Relaxed point defects in B12Si2Mg (Pbam)

Each is one defect in a periodic cell, named by the atoms that it adds and removes. Nearby atoms may have rearranged, and its site needn't be the most stable one. Unless it was free, the lattice is the bulk crystal's, which may come from another functional.

One Si vacancy (B96Mg8Si15, charge +2), loosely relaxed in r2SCAN:
119
Lattice="0 8.4234 -6.0916 0 8.4234 6.0916 11.0037 0 0" pbc="T T T"
B 10.562 7.025 -5.079
B 0.422 9.808 -5.061
B 0.86 8.141 -4.631
B 10.113 8.679 -4.633
B 6.395 8.158 -4.454
B 4.735 8.678 -4.335
B 10.548 5.61 -3.986
B 5.059 6.999 -4
B 5.967 9.853 -3.986
B 0.455 11.215 -3.978
Si 7.368 5.178 -3.056
B 3.8 7.957 -3.062
B 4.357 9.748 -3.059
B 9.329 4.672 -3.044
B 1.126 5.5 -3.047
B 6.639 7.124 -3.029
Si 1.846 7.433 -3.04
B 7.188 8.91 -3.031
Si 9.148 9.398 -3.038
B 9.875 11.325 -3.042
Si 3.629 11.674 -3.034
B 1.673 12.154 -3.041
B 10.556 5.611 -2.102
B 5.041 7.015 -2.106
B 5.943 9.857 -2.099
B 0.448 11.214 -2.096
B 6.341 8.172 -1.651
B 10.143 3.928 -1.643
B 0.87 4.464 -1.641
B 4.618 8.705 -1.642
B 10.137 12.353 -1.637
B 0.87 12.905 -1.634
B 4.624 3.936 -1.464
B 6.387 4.481 -1.456
B 0.869 8.149 -1.452
B 10.126 8.672 -1.454
B 4.621 12.398 -1.452
B 6.37 12.914 -1.453
B 5.954 2.826 -1.014
B 5.063 5.598 -1.011
B 10.578 7.029 -1.007
B 0.419 9.79 -0.997
B 5.913 11.275 -1.001
B 5.068 14.04 -0.978
B 1.479 0.397 -0.001
B 9.936 1.241 -0.002
Mg 7.452 1.342 0.003
Mg 2.084 2.745 -0.013
B 4.58 3.104 0
Si 9.238 3.151 0
B 7.187 3.749 -0.001
B 3.833 4.687 0.001
Si 1.772 5.228 0
B 6.56 5.441 0
Mg 9.103 5.55 0.006
Mg 3.537 7.084 -0.002
B 1.07 7.164 0
Si 7.256 7.366 -0.001
B 9.337 7.936 0
B 1.654 8.885 0
Si 3.697 9.492 0.001
B 9.92 9.647 0
Mg 7.407 9.773 0.005
Mg 1.872 11.304 -0.004
B 4.413 11.416 -0.002
Si 9.213 11.562 -0.001
B 7.16 12.172 -0.002
B 3.83 13.142 -0.002
Si 1.807 13.7 0
B 6.58 13.884 -0.002
Mg 9.105 13.948 0.003
B 1.052 15.572 -0.002
Mg 3.566 15.745 0.001
Si 7.298 15.795 0
B 9.361 16.379 -0.002
B 5.957 2.829 1.011
B 5.066 5.599 1.013
B 10.578 7.03 1.004
B 0.418 9.791 0.999
B 5.913 11.276 0.997
B 5.068 14.042 0.976
B 4.621 12.398 1.446
B 6.369 12.915 1.449
B 4.628 3.937 1.463
B 6.39 4.482 1.456
B 0.87 8.149 1.452
B 10.127 8.672 1.454
B 10.144 3.927 1.642
B 0.872 4.462 1.641
B 4.619 8.703 1.641
B 10.136 12.352 1.635
B 0.868 12.905 1.633
B 6.34 8.169 1.65
B 10.559 5.609 2.102
B 5.042 7.014 2.106
B 5.944 9.854 2.099
B 0.448 11.213 2.093
B 9.33 4.673 3.043
B 1.129 5.499 3.047
B 6.641 7.123 3.029
Si 1.847 7.436 3.036
B 7.188 8.908 3.031
Si 9.148 9.397 3.038
B 9.876 11.325 3.04
Si 3.626 11.673 3.026
B 1.672 12.157 3.039
Si 7.37 5.179 3.056
B 3.799 7.957 3.06
B 4.358 9.747 3.057
B 10.551 5.611 3.986
B 5.057 7.003 3.999
B 5.967 9.854 3.987
B 0.455 11.218 3.976
B 4.735 8.679 4.334
B 6.395 8.158 4.452
B 0.861 8.139 4.625
B 10.114 8.678 4.63
B 10.563 7.024 5.074
B 0.423 9.805 5.059

One Si vacancy (B96Mg8Si15, charge -2), loosely relaxed in r2SCAN:
119
Lattice="0 8.4234 -6.0916 0 8.4234 6.0916 11.0037 0 0" pbc="T T T"
B 0.384 9.769 -5.116
B 0.784 8.111 -4.644
B 10.071 8.656 -4.639
B 4.767 8.678 -4.463
B 6.415 8.163 -4.444
B 10.528 5.586 -3.99
B 5.089 7.02 -3.995
B 5.97 9.871 -4.021
B 0.447 11.182 -4.005
Si 1.84 7.433 -3.073
B 3.825 7.981 -3.108
B 4.373 9.76 -3.122
Si 3.651 11.713 -3.082
B 1.672 12.142 -3.058
B 9.326 4.651 -3.042
Si 7.373 5.193 -3.044
B 1.115 5.49 -3.045
B 6.668 7.149 -3.023
B 7.191 8.931 -3.035
Si 9.147 9.387 -3.037
B 9.883 11.306 -3.045
B 10.558 5.591 -2.102
B 5.068 7.05 -2.112
B 5.942 9.876 -2.128
B 0.452 11.202 -2.109
B 6.36 8.202 -1.653
B 4.622 8.731 -1.676
B 10.147 3.907 -1.638
B 0.871 4.447 -1.635
B 10.135 12.334 -1.643
B 0.867 12.892 -1.638
B 6.389 4.521 -1.451
B 0.882 8.128 -1.45
B 10.139 8.665 -1.453
B 4.607 12.407 -1.452
B 6.363 12.931 -1.452
B 4.655 4.024 -1.44
B 5.911 2.883 -0.964
B 5.111 5.661 -0.995
B 10.584 7.017 -0.999
B 0.433 9.777 -0.998
B 5.907 11.29 -1.014
B 5.06 14.064 -0.978
B 10.502 15.423 -1.011
B 1.509 0.342 -0.001
B 9.873 1.209 0
Mg 7.357 1.357 0.003
Mg 2.549 2.149 -0.026
B 4.429 3.067 0
Si 9.218 3.144 -0.002
B 7.18 3.786 -0.001
B 3.891 4.748 -0.001
Si 1.82 5.121 0.001
B 6.601 5.499 -0.001
Mg 9.092 5.532 0.006
B 1.083 7.114 -0.001
Mg 3.503 7.052 -0.012
Si 7.292 7.392 -0.002
B 9.347 7.948 0
B 1.661 8.867 0
Si 3.708 9.489 0.001
B 9.937 9.641 -0.001
Mg 7.38 9.797 0.005
Mg 1.89 11.313 -0.006
B 4.415 11.427 -0.001
Si 9.221 11.561 -0.001
B 7.149 12.179 -0.001
B 3.828 13.16 0
Si 1.805 13.712 0
B 6.562 13.898 -0.001
Mg 9.049 13.944 0.005
B 0.969 15.556 -0.001
Si 7.286 15.795 -0.001
Mg 3.436 16.053 0
B 9.29 16.341 0
B 5.912 2.885 0.962
B 5.112 5.663 0.994
B 10.584 7.019 0.996
B 0.432 9.779 0.999
B 5.908 11.293 1.012
B 5.061 14.066 0.978
B 10.502 15.425 1.009
B 4.655 4.025 1.438
B 6.389 4.522 1.449
B 0.882 8.128 1.449
B 10.139 8.666 1.452
B 4.608 12.408 1.451
B 6.364 12.932 1.451
B 10.147 3.905 1.636
B 0.871 4.446 1.635
B 10.135 12.333 1.641
B 0.868 12.891 1.636
B 6.36 8.201 1.653
B 4.623 8.73 1.675
B 10.557 5.589 2.102
B 5.069 7.049 2.109
B 5.943 9.875 2.13
B 0.451 11.2 2.106
B 9.326 4.65 3.041
Si 7.374 5.193 3.044
B 1.114 5.49 3.044
B 6.668 7.149 3.023
B 7.192 8.932 3.035
Si 9.148 9.386 3.036
B 9.883 11.306 3.044
Si 1.843 7.431 3.074
B 3.825 7.981 3.106
B 4.373 9.76 3.122
Si 3.649 11.714 3.077
B 1.671 12.141 3.056
B 10.528 5.588 3.99
B 5.088 7.023 3.993
B 5.971 9.873 4.022
B 0.447 11.183 4.002
B 6.415 8.165 4.443
B 4.767 8.679 4.463
B 0.783 8.109 4.642
B 10.069 8.655 4.639
B 0.382 9.767 5.116

One Si vacancy (B96Mg8Si15, charge -4), loosely relaxed in r2SCAN:
119
Lattice="0 8.4234 -6.0916 0 8.4234 6.0916 11.0037 0 0" pbc="T T T"
B 0.796 8.133 -4.646
B 10.079 8.675 -4.643
B 6.345 8.175 -4.434
B 4.635 8.676 -4.448
B 10.522 5.602 -3.991
B 5.922 9.856 -4.002
B 0.441 11.189 -4.004
B 5.062 7.03 -3.945
Si 7.367 5.213 -3.05
Si 1.843 7.444 -3.059
B 4.368 9.747 -3.076
Si 3.64 11.7 -3.077
B 1.663 12.156 -3.058
B 9.317 4.663 -3.044
B 1.102 5.504 -3.042
B 6.645 7.155 -3.03
B 3.831 7.959 -3.029
B 7.17 8.935 -3.041
Si 9.132 9.394 -3.043
B 9.875 11.319 -3.043
B 10.55 5.598 -2.101
B 5.079 7.056 -2.068
B 5.944 9.872 -2.106
B 0.44 11.217 -2.11
B 10.141 3.915 -1.639
B 0.863 4.457 -1.637
B 6.38 8.195 -1.633
B 4.633 8.732 -1.637
B 10.123 12.35 -1.641
B 0.857 12.905 -1.64
B 6.398 4.531 -1.451
B 10.128 8.676 -1.454
B 4.598 12.401 -1.454
B 6.352 12.941 -1.452
B 4.653 4.042 -1.45
B 0.869 8.136 -1.448
B 0.41 1.376 -0.97
B 5.902 2.895 -0.979
B 5.122 5.672 -0.983
B 10.579 7.027 -0.995
B 0.421 9.789 -0.999
B 5.905 11.295 -1.015
B 5.045 14.058 -1.014
B 10.501 15.443 -1.009
B 1.53 0.373 -0.001
B 9.885 1.219 0
Mg 3.419 1.361 0.001
Mg 7.31 1.362 0.002
B 4.433 3.137 -0.002
Si 9.208 3.14 -0.001
B 7.179 3.788 -0.001
B 3.89 4.766 -0.002
Si 1.82 5.09 0.001
B 6.619 5.502 -0.001
Mg 9.095 5.531 0.005
B 1.083 7.117 0
Mg 3.492 7.053 -0.009
Si 7.317 7.404 -0.002
B 9.345 7.955 0
B 1.649 8.878 -0.001
Si 3.703 9.497 0
B 9.926 9.652 -0.001
Mg 7.363 9.794 0
Mg 1.893 11.318 -0.007
B 4.407 11.43 -0.001
Si 9.206 11.578 -0.001
B 7.137 12.195 -0.002
B 3.823 13.161 -0.001
Si 1.787 13.719 0
B 6.544 13.911 -0.001
Mg 9.029 13.976 0.007
B 0.975 15.583 0
Mg 3.588 15.849 -0.006
Si 7.249 15.813 -0.002
B 9.281 16.356 0.001
B 0.409 1.377 0.971
B 5.902 2.897 0.975
B 5.123 5.673 0.983
B 10.578 7.03 0.993
B 0.421 9.791 1
B 5.907 11.296 1.01
B 5.047 14.059 1.015
B 10.501 15.445 1.008
B 4.653 4.043 1.446
B 6.398 4.532 1.449
B 0.87 8.138 1.448
B 10.129 8.678 1.453
B 4.599 12.402 1.452
B 6.353 12.941 1.451
B 10.14 3.914 1.638
B 0.862 4.457 1.637
B 6.38 8.194 1.632
B 4.634 8.731 1.635
B 10.124 12.349 1.64
B 0.858 12.903 1.639
B 10.548 5.597 2.102
B 5.08 7.055 2.066
B 5.947 9.871 2.104
B 0.44 11.215 2.108
B 9.317 4.663 3.044
Si 7.366 5.213 3.048
B 1.101 5.505 3.042
B 6.646 7.156 3.029
B 3.832 7.961 3.028
B 7.171 8.935 3.039
Si 9.133 9.394 3.043
B 9.876 11.319 3.042
Si 1.845 7.442 3.057
B 4.371 9.749 3.072
Si 3.639 11.701 3.074
B 1.663 12.156 3.057
B 5.062 7.032 3.942
B 10.521 5.604 3.992
B 5.923 9.858 4.002
B 0.442 11.19 4.003
B 6.345 8.176 4.432
B 4.637 8.679 4.446
B 0.796 8.132 4.646
B 10.078 8.673 4.643

One Si vacancy (B96Mg8Si15, charge +1, atomic moments summing to 0.6 μB), loosely relaxed in r2SCAN:
119
Lattice="0 8.4234 -6.0916 0 8.4234 6.0916 11.0037 0 0" pbc="T T T"
B 10.557 7.02 -5.078
B 0.438 9.8 -5.071
B 0.86 8.129 -4.632
B 10.121 8.677 -4.634
B 6.387 8.159 -4.456
B 4.724 8.67 -4.353
B 10.546 5.604 -3.983
B 5.063 6.999 -3.992
B 5.949 9.858 -4.003
B 0.459 11.212 -3.985
B 3.804 7.957 -3.061
B 4.35 9.752 -3.069
Si 3.636 11.691 -3.051
B 9.328 4.667 -3.042
Si 7.367 5.178 -3.046
B 1.125 5.497 -3.045
B 6.646 7.128 -3.032
Si 1.848 7.427 -3.043
B 7.183 8.918 -3.044
Si 9.149 9.396 -3.04
B 9.879 11.32 -3.045
B 1.675 12.154 -3.044
B 10.556 5.607 -2.099
B 5.052 7.022 -2.1
B 5.94 9.863 -2.111
B 0.451 11.212 -2.1
B 6.348 8.18 -1.655
B 10.145 3.923 -1.64
B 0.872 4.461 -1.638
B 4.622 8.711 -1.648
B 10.137 12.349 -1.641
B 0.869 12.902 -1.637
B 4.627 3.973 -1.456
B 6.377 4.487 -1.455
B 0.871 8.144 -1.451
B 10.13 8.673 -1.454
B 4.617 12.396 -1.451
B 6.371 12.915 -1.453
B 5.913 2.841 -0.986
B 5.082 5.615 -1
B 10.577 7.029 -1.004
B 0.425 9.789 -0.998
B 5.912 11.276 -1.005
B 5.069 14.04 -0.982
B 1.502 0.37 -0.001
B 9.943 1.239 -0.001
Mg 7.416 1.358 0.004
Mg 2.177 2.69 -0.022
B 4.471 3.061 0
Si 9.228 3.146 -0.002
B 7.169 3.753 -0.001
B 3.849 4.715 0
Si 1.783 5.204 0.001
B 6.576 5.46 0
Mg 9.095 5.548 0.007
Mg 3.543 7.076 -0.004
B 1.072 7.152 -0.001
Si 7.276 7.373 -0.001
B 9.339 7.946 -0.001
B 1.658 8.879 -0.001
Si 3.702 9.494 0
B 9.927 9.65 -0.001
Mg 7.401 9.778 0.004
Mg 1.883 11.302 -0.006
B 4.415 11.416 -0.001
Si 9.22 11.571 -0.002
B 7.159 12.17 -0.001
B 3.832 13.142 0
Si 1.806 13.691 0
B 6.579 13.884 -0.001
Mg 9.096 13.946 0.003
B 1.042 15.559 -0.001
Mg 3.566 15.752 0
Si 7.298 15.795 -0.001
B 9.359 16.379 -0.001
B 5.915 2.843 0.983
B 5.083 5.616 1.001
B 10.577 7.03 1
B 0.424 9.79 0.999
B 5.912 11.278 1.002
B 5.07 14.041 0.982
B 0.872 8.145 1.45
B 4.617 12.396 1.449
B 4.629 3.974 1.455
B 6.377 4.488 1.454
B 10.13 8.674 1.453
B 6.371 12.916 1.452
B 10.145 3.922 1.638
B 0.872 4.46 1.637
B 4.622 8.709 1.646
B 10.137 12.348 1.639
B 0.869 12.901 1.635
B 6.348 8.179 1.655
B 10.556 5.605 2.1
B 5.053 7.021 2.099
B 5.941 9.861 2.112
B 0.45 11.211 2.097
B 9.328 4.668 3.041
Si 7.367 5.178 3.046
B 1.125 5.497 3.043
B 6.645 7.129 3.032
Si 1.849 7.427 3.04
B 7.183 8.918 3.044
Si 9.149 9.396 3.04
B 9.88 11.32 3.044
Si 3.636 11.691 3.048
B 1.675 12.155 3.042
B 3.804 7.957 3.059
B 4.35 9.751 3.068
B 10.547 5.606 3.984
B 5.06 7.002 3.99
B 5.947 9.86 4.004
B 0.459 11.213 3.981
B 4.722 8.671 4.353
B 6.386 8.161 4.455
B 0.86 8.126 4.629
B 10.121 8.675 4.632
B 10.557 7.018 5.075
B 0.438 9.797 5.07

One Si vacancy (B96Mg8Si15, charge -3, atomic moments summing to 0.6 μB), loosely relaxed in r2SCAN:
119
Lattice="0 8.4234 -6.0916 0 8.4234 6.0916 11.0037 0 0" pbc="T T T"
B 10.503 7.02 -5.077
B 0.79 8.133 -4.634
B 10.078 8.675 -4.637
B 6.372 8.18 -4.449
B 4.687 8.704 -4.445
B 10.525 5.598 -3.988
B 5.064 7.038 -3.978
B 5.944 9.876 -4.011
B 0.441 11.186 -3.994
Si 1.834 7.443 -3.059
B 3.817 7.98 -3.066
B 4.366 9.768 -3.086
Si 3.636 11.707 -3.079
B 1.663 12.152 -3.05
B 9.322 4.66 -3.042
Si 7.369 5.209 -3.045
B 1.107 5.5 -3.041
B 6.646 7.158 -3.038
B 7.175 8.936 -3.044
Si 9.135 9.394 -3.037
B 9.876 11.317 -3.034
B 10.554 5.597 -2.1
B 5.066 7.058 -2.097
B 5.939 9.875 -2.117
B 0.442 11.212 -2.102
B 4.624 8.735 -1.655
B 10.146 3.913 -1.637
B 0.866 4.456 -1.634
B 6.368 8.199 -1.648
B 10.125 12.347 -1.631
B 0.857 12.901 -1.632
B 4.598 12.402 -1.453
B 6.354 12.934 -1.452
B 4.65 4.037 -1.437
B 6.391 4.53 -1.45
B 0.873 8.133 -1.442
B 10.129 8.67 -1.45
B 0.412 1.373 -0.958
B 5.905 2.894 -0.965
B 5.111 5.67 -0.99
B 10.581 7.021 -0.991
B 0.42 9.783 -0.994
B 5.902 11.293 -1.01
B 5.049 14.057 -1.001
B 10.501 15.443 -1.005
Mg 3.233 1.508 -0.421
B 1.527 0.364 0.024
B 9.889 1.224 0.007
Mg 7.344 1.368 -0.001
B 4.432 3.119 0.022
Si 9.218 3.15 0.004
B 7.18 3.793 -0.001
B 3.884 4.761 0.005
Si 1.814 5.088 0.008
B 6.608 5.507 -0.003
Mg 9.096 5.531 0.016
Mg 3.482 7.047 -0.013
B 1.083 7.112 0.006
Si 7.3 7.412 -0.009
B 9.344 7.95 0.002
B 1.65 8.873 0.005
Si 3.704 9.486 0.002
B 9.927 9.645 0.004
Mg 7.372 9.793 0.004
Mg 1.885 11.309 -0.013
B 4.407 11.427 0.001
Si 9.207 11.563 0.004
B 7.14 12.191 0.001
B 3.819 13.158 -0.002
Si 1.785 13.722 0.004
B 6.548 13.908 -0.003
Mg 9.041 13.971 0.014
B 0.971 15.577 0.008
Si 7.267 15.809 -0.003
Mg 3.521 15.865 0.028
B 9.288 16.358 0.004
B 0.406 1.378 0.985
B 5.909 2.9 0.973
B 5.114 5.674 0.984
B 10.579 7.024 0.999
B 0.422 9.786 1.004
B 5.904 11.297 1.013
B 5.048 14.065 0.991
B 6.392 4.534 1.45
B 4.65 4.043 1.451
B 0.872 8.134 1.454
B 10.13 8.671 1.458
B 4.6 12.406 1.451
B 6.353 12.941 1.452
B 10.144 3.913 1.648
B 0.864 4.453 1.646
B 6.372 8.199 1.639
B 10.129 12.344 1.642
B 0.861 12.899 1.64
B 4.627 8.728 1.651
B 10.551 5.596 2.112
B 5.078 7.051 2.08
B 5.941 9.873 2.123
B 0.445 11.21 2.108
Si 7.372 5.209 3.046
B 6.656 7.153 3.026
B 7.179 8.932 3.04
Si 9.139 9.392 3.046
B 9.88 11.315 3.045
B 9.32 4.661 3.052
B 1.104 5.5 3.052
Si 1.84 7.437 3.067
B 3.833 7.954 3.053
B 4.372 9.74 3.1
Si 3.642 11.714 3.077
B 1.665 12.153 3.059
B 10.522 5.601 4.001
B 5.074 7.018 3.957
B 5.941 9.856 4.018
B 0.447 11.188 4.004
B 6.376 8.166 4.436
B 4.688 8.649 4.466
B 10.083 8.675 4.648
B 0.795 8.128 4.656

One B vacancy (B95Mg8Si16, charge +1), relaxed in r2SCAN:
119
Lattice="0 8.4234 -6.0916 0 8.4234 6.0916 11.0037 0 0" pbc="T T T"
B 0.875 8.151 -4.654
B 10.131 8.687 -4.666
B 6.309 8.115 -4.497
B 4.603 8.664 -4.449
B 10.613 5.635 -3.962
B 5.032 6.98 -4
B 5.886 9.807 -3.955
B 0.461 11.22 -4.029
B 9.353 4.686 -3.054
B 6.63 7.1 -3.058
B 9.885 11.329 -3.084
B 1.673 12.161 -3.069
Si 7.335 5.152 -3.011
B 1.154 5.526 -3.037
Si 1.857 7.456 -3.05
B 3.816 7.924 -3.042
B 7.162 8.863 -3.046
Si 9.161 9.379 -3.029
B 4.347 9.691 -3.033
Si 3.626 11.63 -3.048
B 10.576 5.633 -2.097
B 5.057 6.98 -2.103
B 5.937 9.812 -2.087
B 0.456 11.223 -2.131
B 10.156 3.947 -1.662
B 10.157 12.37 -1.677
B 0.86 12.908 -1.666
B 0.884 4.491 -1.641
B 6.357 8.14 -1.612
B 4.636 8.662 -1.638
B 0.877 8.168 -1.459
B 4.618 12.332 -1.46
B 4.64 3.927 -1.444
B 6.38 4.435 -1.419
B 10.14 8.696 -1.442
B 6.35 12.84 -1.428
B 5.06 13.989 -1.059
B 5.928 2.773 -0.97
B 5.093 5.566 -0.982
B 10.586 7.054 -0.995
B 0.441 9.814 -1.013
B 5.931 11.184 -0.981
B 10.558 15.418 -1.009
Si 7.262 15.854 -0.247
Si 9.234 3.16 -0.056
Si 9.241 11.692 -0.066
B 1.671 0.451 -0.025
Si 3.747 1.019 -0.019
B 9.958 1.238 -0.03
Mg 1.936 2.862 -0.042
B 4.419 2.947 -0.004
B 7.173 3.686 -0.003
B 3.847 4.665 0.005
Si 1.794 5.264 -0.004
B 6.596 5.441 0.03
Mg 9.09 5.569 -0.026
Mg 3.609 7.07 0.008
B 1.083 7.193 -0.002
B 9.343 7.976 0.004
B 1.678 8.895 0.001
Si 3.755 9.449 0.008
B 9.954 9.716 -0.015
Mg 1.946 11.291 -0.025
B 4.421 11.375 -0.009
B 7.162 12.142 0
B 3.829 13.088 -0.019
Si 1.774 13.676 -0.023
B 6.548 13.893 -0.039
Mg 3.578 15.491 -0.05
B 1.069 15.593 -0.022
B 9.339 16.347 -0.042
Si 7.27 7.42 0.102
Mg 7.746 1.314 0.797
Mg 7.752 9.821 0.834
Mg 8.707 14.062 0.875
B 0.441 1.372 0.975
B 5.906 2.779 0.976
B 5.076 5.568 1.04
B 10.578 7.062 0.985
B 0.445 9.821 0.987
B 5.904 11.245 0.968
B 5.06 14.004 0.976
B 10.581 15.455 0.966
B 6.354 4.419 1.433
B 0.87 8.175 1.445
B 10.136 8.721 1.439
B 4.62 12.366 1.443
B 6.367 12.908 1.428
B 4.614 3.913 1.454
B 10.156 3.94 1.59
B 0.875 4.482 1.616
B 10.182 12.369 1.625
B 0.894 12.921 1.636
B 4.644 8.646 1.667
B 6.399 8.108 1.911
B 10.555 5.63 2.072
B 4.956 6.969 2.142
B 0.481 11.236 2.089
B 5.871 9.904 2.157
B 9.368 4.67 3.019
B 1.116 5.52 3.021
Si 1.829 7.456 3.033
B 3.759 7.976 3.032
B 7.194 9.133 3.045
B 9.923 11.344 3.027
Si 3.644 11.67 3.047
B 1.699 12.182 3.041
Si 7.403 4.676 3.052
Si 9.182 9.447 3.074
B 4.326 9.719 3.05
B 4.942 6.964 3.919
B 10.548 5.629 3.979
B 5.912 9.885 3.981
B 0.474 11.228 3.975
B 6.407 8.125 4.14
B 4.656 8.638 4.414
B 0.858 8.142 4.625
B 10.141 8.661 4.632
B 0.44 9.79 5.072

One B vacancy (B95Mg8Si16, charge +3), loosely relaxed in r2SCAN:
119
Lattice="0 8.4234 -6.0916 0 8.4234 6.0916 11.0037 0 0" pbc="T T T"
B 10.134 8.672 -4.655
B 0.852 8.158 -4.649
B 6.393 8.168 -4.426
B 4.65 8.695 -4.433
B 10.554 5.61 -4.008
B 5.059 7.008 -3.962
B 5.94 9.863 -3.98
B 0.452 11.212 -4
B 9.336 4.675 -3.059
B 1.136 5.493 -3.072
Si 1.863 7.428 -3.062
Si 9.146 9.41 -3.051
B 9.875 11.33 -3.061
B 1.681 12.157 -3.059
Si 7.378 5.148 -3.025
B 6.669 7.159 -2.961
B 3.813 7.959 -3.043
B 7.182 8.957 -3.031
B 4.359 9.747 -3.044
Si 3.639 11.679 -3.046
B 10.566 5.61 -2.121
B 5.029 7.032 -2.097
B 5.94 9.901 -2.104
B 0.451 11.219 -2.118
B 10.14 3.932 -1.655
B 0.876 4.469 -1.659
B 10.132 12.355 -1.656
B 0.87 12.9 -1.65
B 6.285 8.264 -1.632
B 4.6 8.729 -1.638
B 6.351 4.445 -1.458
B 0.886 8.164 -1.469
B 10.163 8.671 -1.488
B 6.369 12.92 -1.45
B 4.619 3.951 -1.447
B 4.64 12.392 -1.445
B 5.902 2.83 -0.964
B 5.077 5.597 -1.009
B 10.61 7.018 -1.036
B 0.435 9.8 -1.017
B 5.941 11.254 -0.994
B 5.076 14.029 -0.984
Si 7.467 7.214 -0.526
B 9.375 7.926 -0.062
B 1.666 0.466 0.003
Si 3.708 1.066 0.019
B 9.916 1.227 -0.011
Mg 1.887 2.874 -0.008
B 4.404 2.985 0.019
Si 9.22 3.129 -0.029
B 7.168 3.736 -0.011
B 3.834 4.703 0.002
Si 1.794 5.26 -0.014
B 6.59 5.448 -0.034
Mg 3.593 7.094 -0.038
B 1.1 7.175 -0.011
B 1.67 8.888 -0.008
Si 3.727 9.507 0.024
B 9.92 9.654 -0.038
Mg 1.9 11.301 -0.028
B 4.424 11.414 -0.005
Si 9.193 11.551 -0.031
B 7.177 12.156 -0.003
B 3.835 13.125 0.005
Si 1.787 13.69 -0.01
B 6.587 13.886 0.008
Mg 9.108 13.948 -0.004
Mg 3.574 15.511 0.024
B 1.087 15.594 -0.006
Si 7.306 15.78 -0.01
B 9.337 16.359 -0.015
Mg 7.418 1.345 0.069
Mg 9.195 5.489 0.135
Mg 7.483 9.609 0.522
B 0.419 1.374 0.993
B 5.92 2.848 1.001
B 5.097 5.619 0.994
B 10.593 7.035 0.987
B 0.415 9.801 0.98
B 5.916 11.271 0.979
B 5.085 14.029 1.02
B 10.574 15.452 0.989
B 6.386 4.494 1.434
B 0.86 8.158 1.442
B 10.125 8.67 1.427
B 6.374 12.912 1.448
B 4.64 3.98 1.461
B 4.633 12.392 1.457
B 10.147 3.92 1.628
B 0.875 4.475 1.625
B 10.131 12.352 1.61
B 0.864 12.894 1.616
B 4.582 8.674 1.693
B 10.574 5.615 2.101
B 4.947 6.987 2.141
B 0.441 11.21 2.075
B 5.892 9.927 2.199
B 9.336 4.693 3.026
Si 7.373 5.195 3.009
B 1.136 5.496 3.035
Si 1.845 7.417 3.03
Si 9.139 9.414 3.041
B 9.875 11.34 3.019
Si 3.639 11.678 3.04
B 1.667 12.14 3.019
B 6.638 7.171 3.092
B 3.802 7.964 3.105
B 7.156 8.985 3.078
B 4.349 9.709 3.072
B 10.562 5.616 3.979
B 5.025 7.019 4.01
B 0.444 11.207 3.965
B 5.919 9.85 4.061
B 6.362 8.186 4.439
B 4.621 8.698 4.488
B 0.862 8.162 4.646
B 10.142 8.653 4.633
B 10.586 7.023 5.077
B 0.421 9.796 5.069

One B vacancy (B95Mg8Si16, charge -1), relaxed in r2SCAN:
119
Lattice="0 8.4234 -6.0916 0 8.4234 6.0916 11.0037 0 0" pbc="T T T"
B 10.56 7.05 -5.077
B 0.451 9.809 -5.054
B 0.871 8.157 -4.609
B 10.135 8.704 -4.604
B 6.383 8.149 -4.359
B 4.674 8.664 -4.379
B 10.553 5.627 -3.976
B 5.063 7.001 -3.915
B 5.963 9.817 -3.916
B 0.467 11.219 -3.933
Si 7.321 5.159 -3.061
B 9.339 4.677 -3.023
B 1.135 5.527 -3.023
Si 1.857 7.46 -3.018
B 3.825 7.941 -3.001
Si 9.137 9.388 -2.996
B 4.381 9.71 -3.001
B 9.892 11.318 -2.998
Si 3.649 11.641 -3.024
B 1.69 12.152 -2.987
B 6.641 7.129 -2.903
B 7.179 8.884 -2.931
B 10.595 5.623 -2.096
B 0.446 11.213 -2.052
B 5.036 6.997 -2.024
B 5.934 9.836 -2.024
B 10.163 3.941 -1.604
B 0.878 4.489 -1.61
B 4.596 8.698 -1.589
B 10.137 12.354 -1.596
B 0.868 12.904 -1.579
B 6.294 8.156 -1.464
B 4.639 12.406 -1.46
B 6.389 12.924 -1.45
B 4.634 3.9 -1.444
B 6.375 4.453 -1.417
B 0.837 8.144 -1.421
B 10.086 8.66 -1.389
B 5.118 14.059 -1.054
B 0.461 1.393 -0.956
B 5.937 2.786 -0.988
B 5.057 5.541 -0.957
B 0.39 9.784 -0.952
B 5.913 11.279 -0.965
Mg 3.271 15.445 -0.96
B 10.574 15.485 -0.968
Mg 7.813 1.424 -0.903
Mg 8.617 5.734 -0.915
B 10.562 7.014 -0.921
Mg 9.019 14.003 -0.099
B 1.692 0.44 0.033
Si 3.808 0.89 0.037
B 9.968 1.301 0.045
B 4.453 2.875 0.003
B 7.163 3.686 0.035
B 3.834 4.615 0.004
Si 1.791 5.235 0.036
Mg 3.632 7.1 0.03
B 1.08 7.166 0.032
B 1.646 8.895 0.014
Si 3.682 9.505 0.017
Mg 1.896 11.301 -0.049
B 4.397 11.454 -0.007
Si 9.191 11.581 0.043
B 7.147 12.196 0.01
B 3.843 13.193 -0.017
B 6.57 13.952 -0.007
B 1.054 15.6 0.035
Si 7.269 15.928 0.017
B 9.344 16.414 0.034
Mg 2.026 2.827 0.09
Si 9.241 3.29 0.094
B 6.541 5.397 0.056
B 9.318 7.894 0.139
B 9.897 9.639 0.053
Mg 7.34 9.708 0.101
Si 1.783 13.696 0.072
Si 7.169 7.278 0.619
B 5.946 2.739 1.026
B 5.048 5.529 0.99
B 10.584 6.988 1.047
B 0.427 9.802 1.017
B 5.887 11.307 0.986
B 5.057 14.1 1.015
B 4.601 12.441 1.439
B 6.344 12.948 1.424
B 4.622 3.875 1.451
B 6.358 4.39 1.474
B 0.879 8.157 1.457
B 10.173 8.656 1.486
B 4.619 8.715 1.587
B 10.17 3.943 1.703
B 0.879 4.476 1.692
B 10.136 12.365 1.662
B 0.87 12.91 1.678
B 5.069 7.037 1.958
B 5.931 9.884 2.048
B 0.462 11.227 2.124
B 10.571 5.621 2.152
B 6.754 7.129 2.779
B 7.212 8.982 2.88
Si 7.384 5.143 3.025
Si 1.847 7.457 3.025
B 3.856 7.971 2.984
Si 9.196 9.414 3.022
B 4.375 9.741 2.977
Si 3.644 11.674 3.035
B 9.343 4.67 3.077
B 1.137 5.499 3.103
B 9.912 11.337 3.076
B 1.688 12.177 3.076
B 5.17 6.994 3.779
B 5.931 9.868 3.869
B 10.564 5.623 4.025
B 0.476 11.231 4.022
B 6.456 8.151 4.266
B 4.725 8.683 4.366
B 0.883 8.162 4.67
B 10.14 8.722 4.68
